Relaxed structures: R-3 Ba2BiSbO6(01-12) on F-43m NbFeSb(100)

1 cell of Ba2BiSbO6(01-12) on 2 of NbFeSb(100), with [2-1-10] along [001]; the film is strained by −1.7% and −2.6% in the plane and +1.9% along its normal. The learned potential PET-MAD placed the film on the substrate, for up to three pairs of terminations. DFT then relaxed up to 6 Å on each side of the interface, with the rest of the substrate held and the rest of the film rigid, and the same atoms of each slab alone.

The interface (10 Ba, 5 Bi, 16 Fe, 16 Nb, 30 O and 21 Sb atoms), relaxed in r2SCAN+rVV10:
98
Lattice="4.1792 4.1792 0 -4.1792 4.1792 0 0 0 60.48" pbc="T T F"
Fe 2.088 4.177 7.218
Sb -3.957 4.183 8.219
Sb -0.227 4.181 8.219
Nb 2.089 2.289 8.536
Nb 2.086 6.068 8.539
Fe -0.003 2.09 9.898
Fe 0 6.269 9.898
Nb -4.173 4.179 11.31
Nb -0.007 4.179 11.311
Sb 2.089 2.095 11.396
Sb 2.09 6.265 11.397
Fe -2.09 4.179 12.835
Fe 2.09 4.179 12.835
Sb 0 0 14.313
Nb -2.09 2.09 14.313
Nb 2.09 2.09 14.313
Sb 0 4.179 14.313
Fe 0 2.09 15.79
Fe 0 6.269 15.79
Nb 0 0 17.268
Sb -2.09 2.09 17.268
Sb 2.09 2.09 17.268
Nb 0 4.179 17.268
Fe -2.09 4.179 18.745
Fe 2.09 4.179 18.745
Sb 0 0 20.223
Nb -2.09 2.09 20.223
Nb 2.09 2.09 20.223
Sb 0 4.179 20.223
Fe 0 2.09 21.701
Fe 0 6.269 21.701
Nb 0 0 23.178
Sb -2.09 2.09 23.178
Sb 2.09 2.09 23.178
Nb 0 4.179 23.178
Fe -2.09 4.179 24.656
Fe 2.09 4.179 24.656
Sb 0.013 4.18 26.089
Sb 4.166 4.18 26.089
Nb -2.088 2.102 26.183
Nb -2.092 6.258 26.185
Fe 0 2.093 27.599
Fe -0.001 6.269 27.6
Nb -3.929 4.172 28.946
Nb -0.249 4.186 28.948
Sb 2.094 2.329 29.245
Sb 2.083 6.033 29.242
Fe -2.097 4.181 30.41
O -2.116 4.249 32.206
Ba -0.053 2.035 32.258
Bi 2.015 4.094 34.06
O 2.031 6.308 34.113
O 0.039 0.063 34.18
Sb -2.173 4.099 34.174
O -0.206 3.992 34.336
O -2.18 6.062 34.396
Ba -0.104 2.006 36.244
O -2.264 3.945 36.165
Ba -0.09 6.182 36.17
O 2.098 4.188 36.258
O 1.681 2.128 38.23
O 0.076 4.413 38.27
Bi -2.163 4.069 38.384
Sb 2.015 4.067 38.384
O 2.347 6.006 38.537
O -0.224 7.904 38.498
O 1.897 3.927 40.394
Ba -0.058 1.967 40.567
Ba -0.054 6.132 40.554
O -2.008 4.173 40.726
O 0.112 0.198 42.623
O 1.717 6.271 42.582
Sb -2.128 4.031 42.736
Bi 2.052 4.033 42.736
O -0.188 3.689 42.851
O -1.796 5.97 42.89
O -2.246 3.891 44.746
Ba -0.018 1.917 44.907
Ba -0.022 6.11 44.919
O 2.207 4.137 45.079
O 1.753 2.056 46.934
O 0.148 4.341 46.975
Bi -2.091 3.997 47.088
Sb 2.087 3.995 47.089
O 2.419 5.934 47.242
O -0.152 7.833 47.203
Ba 0.031 1.887 49.215
O 1.961 3.877 49.183
O -1.904 4.068 49.327
Ba 0.024 6.046 49.297
O -4.053 4.085 51.026
O 2.11 6.153 51.094
Sb -2.072 3.941 51.349
O -2.098 5.942 51.276
O -0.09 3.769 51.374
Bi 2.106 3.959 51.372
Ba 0.097 1.713 53.129
O -2.305 3.968 53.257

The strained slab of R-3 Ba2BiSbO6(01-12) alone (10 Ba, 5 Bi, 30 O and 5 Sb atoms), relaxed in r2SCAN+rVV10:
50
Lattice="4.1792 4.1792 0 -4.1792 4.1792 0 0 0 34.56" pbc="T T F"
O -1.948 4.073 6.775
Ba -0.173 2.157 6.904
O 0.007 0.119 8.645
Bi 1.986 4.111 8.639
Sb -2.189 4.121 8.678
O 2.013 6.3 8.766
O -2.198 6.094 8.902
O -0.205 3.982 8.994
O -2.346 4.016 10.693
Ba -0.107 6.195 10.719
Ba -0.113 1.999 10.807
O 2.119 4.17 10.814
O 1.675 2.13 12.774
O 0.07 4.414 12.814
Bi -2.17 4.07 12.928
Sb 2.009 4.069 12.928
O -0.231 7.906 13.042
O 2.34 6.008 13.081
O 1.89 3.928 14.938
Ba -0.065 1.968 15.111
Ba -0.061 6.133 15.098
O -2.015 4.175 15.27
O 1.71 6.273 17.126
O 0.105 0.199 17.167
Sb -2.134 4.033 17.28
Bi 2.045 4.034 17.28
O -0.195 3.691 17.395
O -1.803 5.972 17.433
O -2.253 3.892 19.29
Ba -0.025 1.918 19.45
Ba -0.029 6.111 19.463
O 2.2 4.139 19.622
O 1.746 2.058 21.478
O 0.141 4.343 21.519
Bi -2.098 3.998 21.632
Sb 2.081 3.997 21.632
O -0.159 7.834 21.747
O 2.412 5.936 21.786
O 1.954 3.878 23.727
Ba 0.024 1.889 23.759
Ba 0.018 6.048 23.841
O -1.911 4.069 23.87
O -4.06 4.086 25.57
O 2.103 6.155 25.638
O -2.105 5.944 25.82
O -0.096 3.77 25.917
Sb -2.079 3.943 25.892
Bi 2.099 3.96 25.916
Ba 0.09 1.714 27.673
O -2.312 3.97 27.801

The interface (10 Ba, 5 Bi, 16 Fe, 16 Nb, 30 O and 21 Sb atoms), relaxed in r2SCAN+rVV10:
98
Lattice="4.1792 4.1792 0 -4.1792 4.1792 0 0 0 60.48" pbc="T T F"
Fe 2.088 4.177 7.222
Sb -3.957 4.183 8.223
Sb -0.227 4.181 8.222
Nb 2.089 2.289 8.54
Nb 2.086 6.068 8.543
Fe -0.003 2.09 9.901
Fe 0 6.269 9.902
Nb -4.173 4.179 11.314
Nb -0.007 4.179 11.315
Sb 2.089 2.095 11.4
Sb 2.09 6.265 11.401
Fe -2.09 4.179 12.839
Fe 2.09 4.179 12.839
Sb 0 0 14.317
Nb -2.09 2.09 14.317
Nb 2.09 2.09 14.317
Sb 0 4.179 14.317
Fe 0 2.09 15.794
Fe 0 6.269 15.794
Nb 0 0 17.272
Sb -2.09 2.09 17.272
Sb 2.09 2.09 17.272
Nb 0 4.179 17.272
Fe -2.09 4.179 18.749
Fe 2.09 4.179 18.749
Sb 0 0 20.227
Nb -2.09 2.09 20.227
Nb 2.09 2.09 20.227
Sb 0 4.179 20.227
Fe 0 2.09 21.704
Fe 0 6.269 21.704
Nb 0 0 23.182
Sb -2.09 2.09 23.182
Sb 2.09 2.09 23.182
Nb 0 4.179 23.182
Fe -2.09 4.179 24.659
Fe 2.09 4.179 24.659
Sb 0.013 4.179 26.093
Sb 4.167 4.18 26.094
Nb -2.091 2.101 26.188
Nb -2.087 6.258 26.186
Fe 0.001 2.09 27.603
Fe 0.001 6.271 27.602
Nb -3.933 4.182 28.954
Nb -0.247 4.168 28.951
Sb 2.084 2.324 29.239
Sb 2.094 6.033 29.252
Fe -2.078 4.179 30.412
O -1.972 4.311 32.202
Ba -0.024 6.264 32.26
Bi 2.081 4.17 34.056
O 1.975 6.381 34.146
O -4.062 4.149 34.167
Sb -2.094 4.171 34.172
O -0.127 4.205 34.342
O -2 6.136 34.366
Ba -0.014 2.084 36.158
O -2.175 4.049 36.164
Ba -0.011 6.269 36.247
O 2.181 4.26 36.254
O 1.756 2.202 38.228
O 0.151 4.487 38.268
Bi -2.089 4.143 38.382
Sb 2.09 4.141 38.382
O -1.758 1.901 38.535
O -0.15 7.978 38.496
O 1.972 4 40.392
Ba 0.016 2.041 40.565
Ba 0.02 6.206 40.552
O -1.934 4.247 40.724
O 0.187 0.272 42.621
O 1.792 6.345 42.58
Sb -2.053 4.105 42.734
Bi 2.126 4.107 42.734
O -0.114 3.763 42.849
O -1.722 6.044 42.888
O -2.172 3.965 44.744
Ba 0.056 1.991 44.904
Ba 0.052 6.184 44.917
O 2.282 4.211 45.076
O 1.828 2.13 46.932
O 0.223 4.415 46.973
Bi -2.017 4.071 47.086
Sb 2.162 4.069 47.086
O -1.686 1.829 47.24
O -0.078 7.906 47.201
O 2.038 3.924 49.184
Ba 0.078 6.113 49.205
Ba 0.09 1.957 49.307
O -1.879 4.18 49.322
O -3.987 4.008 51.038
O 2.05 6.241 51.047
Sb -2.008 4.041 51.346
O -0.022 4.064 51.344
O -1.865 6.025 51.338
Bi 2.184 4.053 51.37
Ba 0.159 6.199 53.118
O -2.226 3.836 53.246

The strained slab of R-3 Ba2BiSbO6(01-12) alone (10 Ba, 5 Bi, 30 O and 5 Sb atoms), relaxed in r2SCAN+rVV10:
50
Lattice="4.1792 4.1792 0 -4.1792 4.1792 0 0 0 34.56" pbc="T T F"
O -1.871 4.384 6.783
Ba -0.078 6.196 6.909
Bi 2.075 4.155 8.64
O -4.074 4.138 8.683
Sb -2.088 4.169 8.679
O 1.946 6.363 8.675
O -0.105 4.203 8.971
O -1.974 6.151 8.979
Ba -0.01 2.075 10.712
O -2.2 4.03 10.696
O 2.207 4.275 10.813
Ba 0.004 6.274 10.814
O 1.765 2.202 12.775
O 0.16 4.486 12.815
Bi -2.079 4.142 12.929
Sb 2.1 4.141 12.929
O -0.14 7.978 13.043
O -1.748 1.901 13.082
O 1.981 4 14.939
Ba 0.026 2.04 15.112
Ba 0.03 6.206 15.099
O -1.924 4.247 15.271
O 1.801 6.345 17.127
O 0.196 0.271 17.168
Sb -2.043 4.105 17.281
Bi 2.136 4.106 17.281
O -0.104 3.763 17.396
O -1.712 6.044 17.435
O -2.162 3.964 19.291
Ba 0.066 1.99 19.451
Ba 0.062 6.184 19.464
O 2.291 4.211 19.623
O 1.837 2.13 21.48
O 0.232 4.415 21.52
Bi -2.007 4.071 21.633
Sb 2.172 4.069 21.634
O -0.068 7.906 21.748
O -1.676 1.829 21.787
O 2.048 3.923 23.731
Ba 0.088 6.113 23.752
Ba 0.1 1.957 23.855
O -1.869 4.179 23.87
O -3.978 4.008 25.585
O 2.06 6.241 25.594
Sb -1.999 4.041 25.893
O -0.012 4.064 25.891
Bi 2.193 4.052 25.917
O -1.856 6.025 25.885
Ba 0.168 6.198 27.665
O -2.216 3.836 27.794
